Relaxed structures from a DFT study of the etch step (*Ge)2Ge(OH)2 + H2O(g) + H2O(g) → (*Ge)Ge(OH)3 + *GeH + H2O(g) (H2O breaking the Ge-Ge back bond, with a second H2O as the proton's relay; once the site has reacted with 1 H2O) on Si0.5Ge0.5(100)-(2×1), with one H on each dimer atom

They can include metastable forms and reference structures, such as a clean host or a free molecule. Learned potentials proposed many of the starting structures, and made any amorphous part.

A slab (Ge28H30O4Si28), relaxed in r2SCAN+rVV10 with the first 32 atoms held:
90
Lattice="11.0667 0 0 0 11.0667 0 0 0 27.5" pbc="T T F"
H 3.598 0.842 6.015
H 9.121 0.841 6.005
H 4.704 1.916 6.021
H 10.257 1.954 6.036
H 0.807 3.582 6.037
H 6.372 3.599 6.017
H 1.93 4.685 6.029
H 7.483 4.721 6.046
H 9.133 6.326 6.044
H 3.584 6.371 6
H 4.724 7.489 6.036
H 10.237 7.505 6.044
H 0.831 9.102 6.049
H 6.342 9.119 6.042
H 1.928 10.234 6.017
H 7.467 10.225 6.018
Ge 2.767 0 6.959
Ge 8.3 0 6.959
Si 0 2.767 6.959
Ge 5.533 2.767 6.959
Ge 2.767 5.533 6.959
Si 8.3 5.533 6.959
Si 0 8.3 6.959
Si 5.533 8.3 6.959
Si 1.383 1.383 8.343
Ge 6.917 1.383 8.343
Si 4.15 4.15 8.343
Ge 9.683 4.15 8.343
Si 1.383 6.917 8.343
Si 6.917 6.917 8.343
Ge 4.15 9.683 8.343
Ge 9.683 9.683 8.343
Si 5.543 0 9.716
Si 2.745 2.8 9.669
Si 0.031 5.519 9.705
Ge 5.529 5.534 9.725
Ge 2.754 8.277 9.743
Si 8.264 8.291 9.682
Ge 11.062 0.045 9.759
Ge 8.335 2.738 9.79
Ge 4.144 1.414 11.029
Ge 9.637 6.887 11.024
Si 1.375 4.124 11.085
Si 6.933 4.16 11.063
Si 1.392 9.702 11.053
Ge 6.912 9.67 11.123
Si 9.715 1.394 11.233
Ge 4.16 6.917 11.229
Si 2.767 11.064 12.349
Ge 5.575 2.813 12.443
Si 8.231 5.522 12.412
Ge 11.05 8.32 12.366
Si 0.08 2.763 12.536
Ge 2.706 5.461 12.586
Si 5.56 8.335 12.601
Ge 8.338 11.021 12.614
Si 1.462 1.283 13.825
Ge 9.715 4.251 13.798
Si 4.085 9.773 13.803
Ge 6.828 1.36 13.948
Si 6.949 6.875 13.869
Ge 1.294 6.975 13.911
Si 9.787 9.604 13.92
Ge 4.192 4.096 13.977
Si 4.965 0.427 15.127
Si 10.537 6.056 15.138
Ge 8.799 7.778 15.125
Ge 2.275 8.871 15.083
Si 0.525 10.577 15.071
Ge 3.252 2.172 15.164
Ge 8.363 2.798 15.17
Si 5.349 5.787 15.218
H 4.299 6.832 15.411
O 9.471 1.583 15.98
H 10.14 2.035 16.508
O 7.758 3.821 16.479
H 10.873 5.638 16.529
H 2.678 8.539 16.529
H 0.273 10.903 16.502
H 5.289 11.015 16.497
H 2.811 2.497 16.6
H 5.802 5.384 16.567
H 8.396 8.146 16.567
H 8.575 0.503 17.047
H 7.153 3.309 17.064
H 7.755 10.278 17.299
O 7.944 0.079 17.666
H 6.735 1.32 17.93
O 6.188 2.139 17.951
H 6.067 2.347 18.88

A slab (Ge28H30O4Si28), relaxed in r2SCAN+rVV10 with the first 32 atoms held:
90
Lattice="11.0667 0 0 0 11.0667 0 0 0 27.5" pbc="T T F"
H 3.598 0.842 6.015
H 9.121 0.841 6.005
H 4.704 1.916 6.021
H 10.257 1.954 6.036
H 0.807 3.582 6.037
H 6.372 3.599 6.017
H 1.93 4.685 6.029
H 7.483 4.721 6.046
H 9.133 6.326 6.044
H 3.584 6.371 6
H 4.724 7.489 6.036
H 10.237 7.505 6.044
H 0.831 9.102 6.049
H 6.342 9.119 6.042
H 1.928 10.234 6.017
H 7.467 10.225 6.018
Ge 2.767 0 6.959
Ge 8.3 0 6.959
Si 0 2.767 6.959
Ge 5.533 2.767 6.959
Ge 2.767 5.533 6.959
Si 8.3 5.533 6.959
Si 0 8.3 6.959
Si 5.533 8.3 6.959
Si 1.383 1.383 8.343
Ge 6.917 1.383 8.343
Si 4.15 4.15 8.343
Ge 9.683 4.15 8.343
Si 1.383 6.917 8.343
Si 6.917 6.917 8.343
Ge 4.15 9.683 8.343
Ge 9.683 9.683 8.343
Si 5.544 0 9.715
Si 2.745 2.799 9.669
Si 0.033 5.518 9.705
Ge 5.528 5.536 9.723
Ge 2.752 8.279 9.743
Si 8.265 8.29 9.684
Ge 11.062 0.045 9.761
Ge 8.336 2.736 9.789
Ge 4.142 1.411 11.029
Ge 9.64 6.885 11.025
Si 1.372 4.12 11.086
Si 6.932 4.159 11.057
Si 1.394 9.704 11.057
Ge 6.914 9.673 11.123
Si 9.716 1.396 11.238
Ge 4.157 6.919 11.225
Si 2.765 0.001 12.357
Ge 5.573 2.816 12.436
Si 8.231 5.517 12.406
Ge 11.048 8.324 12.368
Si 0.082 2.762 12.545
Ge 2.704 5.462 12.581
Si 5.554 8.341 12.594
Ge 8.336 11.026 12.618
Si 1.46 1.283 13.838
Ge 9.706 4.249 13.805
Si 6.949 6.881 13.846
Si 4.082 9.771 13.808
Ge 6.815 1.365 13.947
Ge 1.299 6.978 13.909
Si 9.794 9.616 13.925
Ge 4.188 4.096 13.966
Si 4.964 0.427 15.13
Si 10.535 6.061 15.127
Ge 8.795 7.784 15.109
Ge 2.27 8.873 15.088
Si 0.523 10.589 15.093
Ge 3.252 2.176 15.168
Ge 8.448 2.691 15.164
Si 5.395 5.747 15.208
H 4.38 6.78 15.572
O 9.722 1.635 15.82
H 9.309 0.974 16.424
H 5.971 5.23 16.472
H 10.849 5.646 16.528
H 2.687 8.521 16.526
H 0.291 10.874 16.532
H 5.307 11.031 16.502
H 2.826 2.51 16.604
O 7.729 3.475 16.647
H 8.381 8.125 16.556
H 8.425 3.945 17.12
H 7.974 10.186 17.115
O 8.337 11.01 17.452
H 6.824 2.451 17.737
H 7.581 0.456 17.811
O 6.412 1.713 18.238
H 6.335 2.018 19.145

A slab (Ge28H30O4Si28), relaxed in r2SCAN+rVV10 with the first 32 atoms held:
90
Lattice="11.0667 0 0 0 11.0667 0 0 0 27.5" pbc="T T F"
H 3.598 0.842 6.015
H 9.121 0.841 6.005
H 4.704 1.916 6.021
H 10.257 1.954 6.036
H 0.807 3.582 6.037
H 6.372 3.599 6.017
H 1.93 4.685 6.029
H 7.483 4.721 6.046
H 9.133 6.326 6.044
H 3.584 6.371 6
H 4.724 7.489 6.036
H 10.237 7.505 6.044
H 0.831 9.102 6.049
H 6.342 9.119 6.042
H 1.928 10.234 6.017
H 7.467 10.225 6.018
Ge 2.767 0 6.959
Ge 8.3 0 6.959
Si 0 2.767 6.959
Ge 5.533 2.767 6.959
Ge 2.767 5.533 6.959
Si 8.3 5.533 6.959
Si 0 8.3 6.959
Si 5.533 8.3 6.959
Si 1.383 1.383 8.343
Ge 6.917 1.383 8.343
Si 4.15 4.15 8.343
Ge 9.683 4.15 8.343
Si 1.383 6.917 8.343
Si 6.917 6.917 8.343
Ge 4.15 9.683 8.343
Ge 9.683 9.683 8.343
Si 2.741 2.799 9.67
Si 0.033 5.517 9.704
Ge 5.529 5.538 9.723
Ge 2.752 8.28 9.742
Si 8.265 8.289 9.685
Si 5.545 11.065 9.714
Ge 11.063 0.046 9.762
Ge 8.336 2.737 9.789
Ge 4.14 1.41 11.022
Ge 9.64 6.882 11.025
Si 1.365 4.117 11.091
Si 6.935 4.163 11.057
Si 1.397 9.704 11.058
Ge 6.915 9.672 11.125
Si 9.714 1.395 11.237
Ge 4.159 6.923 11.225
Ge 5.567 2.819 12.423
Si 8.236 5.516 12.412
Ge 11.051 8.321 12.365
Si 2.774 11.064 12.358
Si 0.067 2.763 12.555
Ge 2.703 5.466 12.574
Si 5.556 8.343 12.6
Ge 8.335 11.029 12.619
Si 1.462 1.282 13.828
Ge 9.689 4.242 13.833
Si 6.95 6.881 13.848
Si 4.092 9.776 13.821
Ge 6.81 1.378 13.934
Ge 1.295 6.97 13.904
Si 9.793 9.609 13.921
Ge 4.189 4.106 13.953
Si 4.971 0.446 15.134
Si 10.539 6.056 15.134
Ge 8.801 7.777 15.112
Ge 2.284 8.852 15.083
Si 0.545 10.568 15.072
Ge 3.251 2.186 15.15
Ge 8.386 2.719 15.211
Si 5.439 5.705 15.218
H 4.45 6.717 15.693
O 9.669 1.566 15.767
H 9.221 0.796 16.185
H 6.091 5.098 16.402
H 5.32 0.027 16.519
H 10.874 5.655 16.533
H 2.684 8.508 16.528
H 0.307 10.867 16.513
H 2.815 2.521 16.587
H 8.391 8.115 16.562
O 7.751 3.41 16.728
O 8.357 10.915 17.411
H 10.12 1.998 17.494
H 8.319 3.142 17.468
H 8.582 9.984 17.509
H 8.777 0.316 18.149
O 9.801 2.081 18.416
H 10.541 2.404 18.937

A slab (Ge28H30O4Si28), relaxed in r2SCAN+rVV10 with the first 32 atoms held:
90
Lattice="11.0667 0 0 0 11.0667 0 0 0 27.5" pbc="T T F"
H 3.598 0.842 6.015
H 9.121 0.841 6.005
H 4.704 1.916 6.021
H 10.257 1.954 6.036
H 0.807 3.582 6.037
H 6.372 3.599 6.017
H 1.93 4.685 6.029
H 7.483 4.721 6.046
H 9.133 6.326 6.044
H 3.584 6.371 6
H 4.724 7.489 6.036
H 10.237 7.505 6.044
H 0.831 9.102 6.049
H 6.342 9.119 6.042
H 1.928 10.234 6.017
H 7.467 10.225 6.018
Ge 2.767 0 6.959
Ge 8.3 0 6.959
Si 0 2.767 6.959
Ge 5.533 2.767 6.959
Ge 2.767 5.533 6.959
Si 8.3 5.533 6.959
Si 0 8.3 6.959
Si 5.533 8.3 6.959
Si 1.383 1.383 8.343
Ge 6.917 1.383 8.343
Si 4.15 4.15 8.343
Ge 9.683 4.15 8.343
Si 1.383 6.917 8.343
Si 6.917 6.917 8.343
Ge 4.15 9.683 8.343
Ge 9.683 9.683 8.343
Si 5.543 -0.001 9.713
Si 2.738 2.801 9.672
Si 0.032 5.517 9.706
Ge 5.529 5.537 9.722
Ge 2.751 8.282 9.743
Si 8.267 8.284 9.682
Ge 11.065 0.047 9.762
Ge 8.339 2.736 9.789
Ge 4.136 1.409 11.023
Ge 9.642 6.882 11.029
Si 1.361 4.116 11.096
Si 6.94 4.167 11.053
Si 1.395 9.706 11.061
Ge 6.915 9.668 11.114
Si 9.722 1.398 11.239
Ge 4.157 6.919 11.223
Si 2.766 0.003 12.366
Ge 5.574 2.818 12.411
Si 8.241 5.51 12.419
Ge 11.048 8.326 12.368
Si 0.066 2.77 12.572
Ge 2.694 5.47 12.577
Si 5.552 8.345 12.591
Ge 8.344 11.016 12.6
Si 6.965 6.899 13.839
Si 4.083 9.767 13.817
Si 1.46 1.286 13.85
Ge 6.815 1.354 13.898
Ge 4.182 4.088 13.941
Ge 9.679 4.237 13.862
Ge 1.288 6.978 13.91
Si 9.789 9.614 13.924
Si 4.987 0.431 15.113
Si 10.53 6.067 15.144
Ge 8.797 7.796 15.128
Ge 2.269 8.868 15.09
Si 0.518 10.582 15.092
Ge 3.271 2.171 15.163
Ge 8.386 2.652 15.202
Si 5.389 5.755 15.159
H 4.386 6.763 15.608
O 9.511 1.438 15.832
H 10.203 1.873 16.388
H 5.966 5.239 16.438
H 5.365 0.013 16.493
H 10.879 5.688 16.542
H 2.681 8.518 16.53
H 0.294 10.874 16.533
H 2.901 2.521 16.608
H 6.995 3.953 16.594
H 8.375 8.158 16.562
O 7.745 3.362 16.744
O 0.27 2.816 17.282
H 0.784 2.273 17.885
H 10.759 3.374 17.858
H 8.78 3.944 18.029
H 9.547 5.159 18.594
O 9.496 4.202 18.65

A slab (Ge28H28O3Si28), relaxed in r2SCAN+rVV10 with the first 32 atoms held:
87
Lattice="11.0667 0 0 0 11.0667 0 0 0 27.5" pbc="T T F"
H 3.598 0.842 6.015
H 9.121 0.841 6.005
H 4.704 1.916 6.021
H 10.257 1.954 6.036
H 0.807 3.582 6.037
H 6.372 3.599 6.017
H 1.93 4.685 6.029
H 7.483 4.721 6.046
H 9.133 6.326 6.044
H 3.584 6.371 6
H 4.724 7.489 6.036
H 10.237 7.505 6.044
H 0.831 9.102 6.049
H 6.342 9.119 6.042
H 1.928 10.234 6.017
H 7.467 10.225 6.018
Ge 2.767 0 6.959
Ge 8.3 0 6.959
Si 0 2.767 6.959
Ge 5.533 2.767 6.959
Ge 2.767 5.533 6.959
Si 8.3 5.533 6.959
Si 0 8.3 6.959
Si 5.533 8.3 6.959
Si 1.383 1.383 8.343
Ge 6.917 1.383 8.343
Si 4.15 4.15 8.343
Ge 9.683 4.15 8.343
Si 1.383 6.917 8.343
Si 6.917 6.917 8.343
Ge 4.15 9.683 8.343
Ge 9.683 9.683 8.343
Si 5.545 0.001 9.718
Si 2.752 2.795 9.693
Si 0.043 5.514 9.702
Ge 5.525 5.53 9.722
Ge 2.75 8.279 9.741
Si 8.261 8.3 9.667
Ge 11.058 0.046 9.758
Ge 8.333 2.736 9.789
Ge 9.665 6.923 10.98
Ge 4.181 1.421 11.065
Si 1.354 4.104 11.113
Si 6.952 4.18 11.057
Si 1.398 9.713 11.05
Ge 6.903 9.659 11.117
Si 9.703 1.386 11.235
Ge 4.149 6.909 11.22
Si 8.263 5.581 12.343
Si 2.761 0.007 12.355
Ge 11.057 8.331 12.364
Ge 5.63 2.845 12.489
Si 0.028 2.754 12.574
Ge 2.699 5.462 12.589
Si 5.533 8.332 12.591
Ge 8.34 10.992 12.605
Si 1.438 1.278 13.833
Ge 9.645 4.279 13.78
Si 6.972 6.899 13.812
Si 4.031 9.728 13.8
Ge 1.254 6.941 13.91
Si 9.782 9.591 13.93
Ge 6.828 1.286 13.969
Ge 4.186 4.099 13.98
H 8.529 3.547 14.537
Si 4.915 0.384 15.089
Si 10.492 6.034 15.142
Ge 8.785 7.783 15.134
Ge 2.248 8.813 15.093
Si 0.528 10.553 15.073
Ge 3.238 2.162 15.153
Si 5.588 5.601 15.199
O 9.853 2.063 15.914
Ge 8.118 1.638 16.011
H 4.754 6.513 16.034
H 6.452 4.842 16.152
H 10.849 5.617 16.527
H 2.677 8.486 16.531
H 0.268 10.884 16.503
H 5.262 11.041 16.483
H 10.303 1.577 16.617
H 2.827 2.483 16.598
H 8.352 8.135 16.561
O 8.28 0.007 16.72
H 6.971 3.38 17.04
H 7.502 10.842 17.238
O 7.326 2.53 17.325

A slab (Ge28H28O3Si28), relaxed in r2SCAN+rVV10 with the first 32 atoms held:
87
Lattice="11.0667 0 0 0 11.0667 0 0 0 27.5" pbc="T T F"
H 3.598 0.842 6.015
H 9.121 0.841 6.005
H 4.704 1.916 6.021
H 10.257 1.954 6.036
H 0.807 3.582 6.037
H 6.372 3.599 6.017
H 1.93 4.685 6.029
H 7.483 4.721 6.046
H 9.133 6.326 6.044
H 3.584 6.371 6
H 4.724 7.489 6.036
H 10.237 7.505 6.044
H 0.831 9.102 6.049
H 6.342 9.119 6.042
H 1.928 10.234 6.017
H 7.467 10.225 6.018
Ge 2.767 0 6.959
Ge 8.3 0 6.959
Si 0 2.767 6.959
Ge 5.533 2.767 6.959
Ge 2.767 5.533 6.959
Si 8.3 5.533 6.959
Si 0 8.3 6.959
Si 5.533 8.3 6.959
Si 1.383 1.383 8.343
Ge 6.917 1.383 8.343
Si 4.15 4.15 8.343
Ge 9.683 4.15 8.343
Si 1.383 6.917 8.343
Si 6.917 6.917 8.343
Ge 4.15 9.683 8.343
Ge 9.683 9.683 8.343
Si 5.545 0.001 9.718
Si 2.752 2.795 9.693
Si 0.043 5.513 9.702
Ge 5.525 5.53 9.722
Ge 2.75 8.279 9.74
Si 8.261 8.3 9.667
Ge 11.058 0.046 9.758
Ge 8.333 2.736 9.788
Ge 9.665 6.923 10.98
Ge 4.181 1.421 11.066
Si 1.354 4.104 11.113
Si 6.952 4.18 11.057
Si 1.398 9.713 11.05
Ge 6.902 9.658 11.117
Si 9.703 1.386 11.235
Ge 4.149 6.909 11.219
Si 8.263 5.58 12.343
Si 2.761 0.007 12.355
Ge 11.057 8.331 12.364
Ge 5.63 2.845 12.489
Si 0.028 2.754 12.574
Ge 2.699 5.462 12.589
Si 5.533 8.332 12.591
Ge 8.34 10.992 12.605
Si 1.438 1.278 13.834
Ge 9.645 4.279 13.78
Si 6.972 6.899 13.812
Si 4.031 9.728 13.801
Ge 1.254 6.941 13.91
Si 9.782 9.591 13.93
Ge 6.828 1.286 13.969
Ge 4.186 4.099 13.981
H 8.53 3.545 14.537
Si 4.915 0.384 15.088
Si 10.492 6.034 15.141
Ge 8.785 7.783 15.134
Ge 2.247 8.813 15.093
Si 0.528 10.553 15.074
Ge 3.238 2.163 15.153
Si 5.589 5.601 15.2
O 9.851 2.061 15.918
Ge 8.116 1.635 16.011
H 4.758 6.513 16.037
H 6.454 4.839 16.15
H 10.848 5.618 16.527
H 2.676 8.485 16.531
H 0.268 10.883 16.504
H 5.262 11.041 16.482
H 10.3 1.578 16.623
H 2.828 2.483 16.598
H 8.352 8.135 16.56
O 8.279 0.002 16.717
H 6.972 3.378 17.042
H 7.494 10.827 17.22
O 7.322 2.526 17.326

A slab (Ge28H28O3Si28), relaxed in r2SCAN+rVV10 with the first 32 atoms held:
87
Lattice="11.0667 0 0 0 11.0667 0 0 0 27.5" pbc="T T F"
H 3.598 0.842 6.015
H 9.121 0.841 6.005
H 4.704 1.916 6.021
H 10.257 1.954 6.036
H 0.807 3.582 6.037
H 6.372 3.599 6.017
H 1.93 4.685 6.029
H 7.483 4.721 6.046
H 9.133 6.326 6.044
H 3.584 6.371 6
H 4.724 7.489 6.036
H 10.237 7.505 6.044
H 0.831 9.102 6.049
H 6.342 9.119 6.042
H 1.928 10.234 6.017
H 7.467 10.225 6.018
Ge 2.767 0 6.959
Ge 8.3 0 6.959
Si 0 2.767 6.959
Ge 5.533 2.767 6.959
Ge 2.767 5.533 6.959
Si 8.3 5.533 6.959
Si 0 8.3 6.959
Si 5.533 8.3 6.959
Si 1.383 1.383 8.343
Ge 6.917 1.383 8.343
Si 4.15 4.15 8.343
Ge 9.683 4.15 8.343
Si 1.383 6.917 8.343
Si 6.917 6.917 8.343
Ge 4.15 9.683 8.343
Ge 9.683 9.683 8.343
Si 2.729 2.804 9.654
Si 0.029 5.517 9.708
Ge 5.536 5.541 9.72
Ge 2.753 8.281 9.74
Si 8.267 8.277 9.707
Si 5.548 11.056 9.712
Ge 11.063 0.053 9.758
Ge 8.337 2.741 9.789
Ge 4.101 1.388 10.981
Si 1.386 9.702 11.048
Si 1.378 4.131 11.086
Si 6.92 4.149 11.059
Ge 9.628 6.84 11.065
Ge 6.933 9.691 11.148
Si 9.728 1.412 11.236
Ge 4.173 6.931 11.218
Ge 5.506 2.794 12.353
Ge 11.034 8.336 12.354
Si 2.764 11.055 12.354
Si 8.214 5.452 12.477
Ge 8.355 0.008 12.639
Si 0.102 2.768 12.551
Ge 2.71 5.49 12.567
Si 5.566 8.341 12.607
Si 1.477 1.287 13.839
Si 4.111 9.792 13.817
Ge 6.771 1.413 13.87
Ge 4.174 4.086 13.918
Ge 9.77 4.231 13.887
Si 6.962 6.882 13.872
Ge 1.33 7.028 13.877
Si 9.792 9.629 13.921
H 7.407 2.543 14.696
Si 4.991 0.466 15.114
Si 10.593 6.129 15.104
Ge 8.813 7.804 15.124
Ge 2.314 8.88 15.09
Si 0.551 10.57 15.07
Ge 3.259 2.185 15.162
Si 5.511 5.595 15.199
O 9.04 1.185 15.877
Ge 9.43 2.931 15.927
H 4.605 6.505 15.958
H 6.265 4.822 16.229
H 5.376 0.041 16.49
H 10.935 5.748 16.507
H 2.702 8.51 16.53
H 0.288 10.901 16.5
H 9.561 0.762 16.573
H 2.855 2.534 16.598
O 0.001 2.806 16.631
H 8.418 8.154 16.565
H 7.682 4.076 16.95
H 0.222 3.594 17.137
O 8.534 3.726 17.236

A slab (Ge28H28O3Si28), relaxed in r2SCAN+rVV10 with the first 32 atoms held:
87
Lattice="11.0667 0 0 0 11.0667 0 0 0 27.5" pbc="T T F"
H 3.598 0.842 6.015
H 9.121 0.841 6.005
H 4.704 1.916 6.021
H 10.257 1.954 6.036
H 0.807 3.582 6.037
H 6.372 3.599 6.017
H 1.93 4.685 6.029
H 7.483 4.721 6.046
H 9.133 6.326 6.044
H 3.584 6.371 6
H 4.724 7.489 6.036
H 10.237 7.505 6.044
H 0.831 9.102 6.049
H 6.342 9.119 6.042
H 1.928 10.234 6.017
H 7.467 10.225 6.018
Ge 2.767 0 6.959
Ge 8.3 0 6.959
Si 0 2.767 6.959
Ge 5.533 2.767 6.959
Ge 2.767 5.533 6.959
Si 8.3 5.533 6.959
Si 0 8.3 6.959
Si 5.533 8.3 6.959
Si 1.383 1.383 8.343
Ge 6.917 1.383 8.343
Si 4.15 4.15 8.343
Ge 9.683 4.15 8.343
Si 1.383 6.917 8.343
Si 6.917 6.917 8.343
Ge 4.15 9.683 8.343
Ge 9.683 9.683 8.343
Si 5.545 0.001 9.721
Si 2.756 2.793 9.692
Si 0.042 5.514 9.701
Ge 5.524 5.531 9.721
Ge 2.751 8.28 9.74
Si 8.26 8.301 9.668
Ge 11.059 0.045 9.757
Ge 8.333 2.735 9.788
Ge 9.665 6.924 10.98
Si 1.397 9.712 11.05
Ge 4.182 1.42 11.071
Si 1.36 4.106 11.107
Si 6.949 4.177 11.055
Ge 6.901 9.658 11.123
Si 9.701 1.381 11.233
Ge 4.15 6.912 11.219
Si 8.251 5.587 12.338
Si 2.757 0.007 12.358
Ge 11.053 8.336 12.364
Ge 5.63 2.848 12.497
Si 0.036 2.751 12.56
Ge 2.701 5.464 12.585
Si 5.532 8.33 12.599
Ge 8.339 10.992 12.613
Ge 9.65 4.282 13.747
Si 1.433 1.277 13.838
Si 6.962 6.89 13.824
Si 4.028 9.73 13.805
Ge 1.261 6.948 13.903
Si 9.781 9.592 13.937
Ge 6.827 1.289 13.979
Ge 4.186 4.11 13.981
H 8.569 3.521 14.526
Si 4.91 0.386 15.096
Ge 3.236 2.17 15.144
Si 10.494 6.036 15.117
Ge 8.783 7.778 15.131
Ge 2.241 8.82 15.098
Si 0.52 10.559 15.089
Si 5.61 5.572 15.223
Ge 8.121 1.613 16.033
H 6.471 4.762 16.129
H 4.787 6.483 16.07
O 9.846 2.043 16.178
H 9.937 2.956 16.475
H 10.846 5.593 16.501
H 2.671 8.482 16.534
H 0.246 10.896 16.511
O 8.181 10.954 16.496
H 5.251 11.063 16.495
H 2.827 2.493 16.59
H 8.367 8.11 16.567
H 8.851 10.818 17.176
O 7.438 2.597 17.348
H 6.479 2.671 17.302

A slab (Ge28H28O3Si28), relaxed in r2SCAN+rVV10 with the first 32 atoms held:
87
Lattice="11.0667 0 0 0 11.0667 0 0 0 27.5" pbc="T T F"
H 3.598 0.842 6.015
H 9.121 0.841 6.006
H 4.704 1.916 6.021
H 10.257 1.954 6.036
H 0.807 3.582 6.037
H 6.372 3.599 6.017
H 1.93 4.685 6.029
H 7.483 4.721 6.046
H 9.133 6.326 6.044
H 3.584 6.371 6
H 4.724 7.488 6.036
H 10.237 7.505 6.044
H 0.831 9.102 6.049
H 6.342 9.119 6.042
H 1.928 10.234 6.017
H 7.467 10.225 6.018
Ge 2.767 0 6.959
Ge 8.3 0 6.959
Si 0 2.767 6.959
Ge 5.533 2.767 6.959
Ge 2.767 5.533 6.959
Si 8.3 5.533 6.959
Si 0 8.3 6.959
Si 5.533 8.3 6.959
Si 1.383 1.383 8.343
Ge 6.917 1.383 8.343
Si 4.15 4.15 8.343
Ge 9.683 4.15 8.343
Si 1.383 6.917 8.343
Si 6.917 6.917 8.343
Ge 4.15 9.683 8.343
Ge 9.683 9.683 8.343
Si 5.544 0.003 9.718
Si 2.752 2.795 9.692
Si 0.042 5.514 9.702
Ge 5.526 5.53 9.722
Ge 2.751 8.278 9.74
Si 8.261 8.299 9.668
Ge 11.058 0.046 9.757
Ge 8.333 2.736 9.788
Ge 9.662 6.919 10.983
Si 1.398 9.712 11.047
Ge 4.182 1.424 11.066
Si 1.355 4.107 11.112
Si 6.952 4.179 11.058
Ge 6.9 9.658 11.115
Si 9.704 1.387 11.233
Ge 4.148 6.908 11.221
Si 8.259 5.578 12.349
Si 2.761 0.007 12.351
Ge 11.057 8.33 12.36
Ge 5.625 2.853 12.493
Si 0.03 2.756 12.571
Ge 2.702 5.457 12.592
Si 5.536 8.328 12.59
Ge 8.339 10.991 12.599
Si 1.444 1.283 13.829
Ge 9.648 4.277 13.783
Si 6.962 6.89 13.818
Si 4.032 9.727 13.795
Ge 1.254 6.941 13.907
Si 9.78 9.591 13.923
Ge 6.825 1.285 13.959
Ge 4.195 4.112 13.994
H 8.543 3.535 14.545
Si 4.912 0.385 15.081
Si 10.493 6.036 15.14
Ge 8.783 7.781 15.125
Ge 2.25 8.813 15.09
Si 0.532 10.551 15.057
Ge 3.242 2.17 15.153
Si 5.574 5.623 15.231
Ge 8.105 1.657 15.994
H 4.69 6.586 15.952
O 9.823 2.138 16.076
H 6.382 4.881 16.232
H 10.849 5.625 16.527
H 2.672 8.496 16.533
H 0.254 10.897 16.485
H 5.271 11.034 16.472
H 10.294 1.443 16.556
H 2.826 2.474 16.6
H 8.356 8.141 16.553
O 8.3 0.032 16.735
H 7.452 10.69 16.936
O 7.175 2.684 17.109
H 7.68 2.87 17.908

A slab (Ge28H28O3Si28), relaxed in r2SCAN+rVV10 with the first 32 atoms held:
87
Lattice="11.0667 0 0 0 11.0667 0 0 0 27.5" pbc="T T F"
H 3.598 0.842 6.015
H 9.121 0.841 6.005
H 4.704 1.916 6.021
H 10.257 1.954 6.036
H 0.807 3.582 6.037
H 6.372 3.599 6.017
H 1.93 4.685 6.029
H 7.483 4.721 6.046
H 9.133 6.326 6.044
H 3.584 6.371 6
H 4.724 7.489 6.036
H 10.237 7.505 6.044
H 0.831 9.102 6.049
H 6.342 9.119 6.042
H 1.928 10.234 6.017
H 7.467 10.225 6.018
Ge 2.767 0 6.959
Ge 8.3 0 6.959
Si 0 2.767 6.959
Ge 5.533 2.767 6.959
Ge 2.767 5.533 6.959
Si 8.3 5.533 6.959
Si 0 8.3 6.959
Si 5.533 8.3 6.959
Si 1.383 1.383 8.343
Ge 6.917 1.383 8.343
Si 4.15 4.15 8.343
Ge 9.683 4.15 8.343
Si 1.383 6.917 8.343
Si 6.917 6.917 8.343
Ge 4.15 9.683 8.343
Ge 9.683 9.683 8.343
Si 2.764 2.792 9.67
Si 0.035 5.521 9.699
Ge 5.528 5.528 9.722
Ge 2.751 8.277 9.74
Si 8.258 8.306 9.689
Si 5.549 11.065 9.723
Ge 11.051 0.045 9.756
Ge 8.332 2.734 9.79
Ge 9.642 6.9 11.008
Si 1.379 9.698 11.042
Ge 4.164 1.411 11.05
Si 1.394 4.125 11.063
Si 6.936 4.161 11.063
Si 9.71 1.395 11.238
Ge 4.159 6.914 11.218
Ge 6.918 9.695 11.157
Si 2.753 11.052 12.333
Si 8.248 5.528 12.381
Ge 11.032 8.333 12.37
Si 0.103 2.766 12.494
Ge 5.58 2.843 12.48
Ge 2.691 5.478 12.579
Si 5.556 8.319 12.595
Ge 8.344 11.056 12.682
Ge 9.732 4.23 13.735
Si 1.443 1.272 13.8
Si 6.958 6.862 13.847
Si 4.022 9.705 13.772
Ge 1.239 6.946 13.909
Ge 6.774 1.363 14.022
Ge 4.155 4.106 13.978
Si 9.773 9.593 13.955
H 8.835 3.198 14.414
Si 4.87 0.364 15.064
Ge 3.214 2.161 15.146
Si 10.499 5.995 15.144
Ge 8.789 7.751 15.142
Ge 2.237 8.825 15.084
Si 0.521 10.571 15.073
Si 5.475 5.658 15.225
H 4.543 6.656 15.828
Ge 7.686 2.174 16.166
H 6.175 4.974 16.341
O 8.919 0.901 16.395
H 5.197 10.956 16.446
H 10.881 5.593 16.525
H 2.677 8.507 16.522
H 0.305 10.95 16.496
H 2.785 2.466 16.589
H 8.369 8.11 16.574
O 8.437 3.709 16.685
H 9.458 1.07 17.176
H 5.966 1.311 17.496
O 6.483 2.122 17.489
H 7.955 3.998 17.469
